Relaxed crystal structures

KTaI3Cl3 (R3m), relaxed in r2SCAN+rVV10:
{"group": "R3m", "cell": {"a": 7.801, "c": 17.72}, "sites": [["K", "3a", 0, 0, 0], ["Ta", "3a", 0, 0, 0.2355], ["I", "9b", 0.1652, 0.8348, 0.3259], ["Cl", "9b", 0.1902, 0.8098, 0.8263]]}

KCaCl3 (R3c), relaxed in r2SCAN+rVV10:
{"group": "R3c", "cell": {"a": 7.422, "c": 18.173}, "sites": [["K", "6a", 0, 0, 0.29], ["Ca", "6a", 0, 0, 0.0165], ["Cl", "18b", 0.4155, 0.01, 0.2602]]}

KLiMgCl4 (I-4), relaxed in r2SCAN+rVV10:
{"group": "I-4", "cell": {"a": 6.859, "c": 7.922}, "sites": [["K", "2b", 0, 0, 0.5], ["Li", "2a", 0, 0, 0], ["Mg", "2c", 0, 0.5, 0.25], ["Cl", "8g", 0.1814, 0.2312, 0.1508]]}
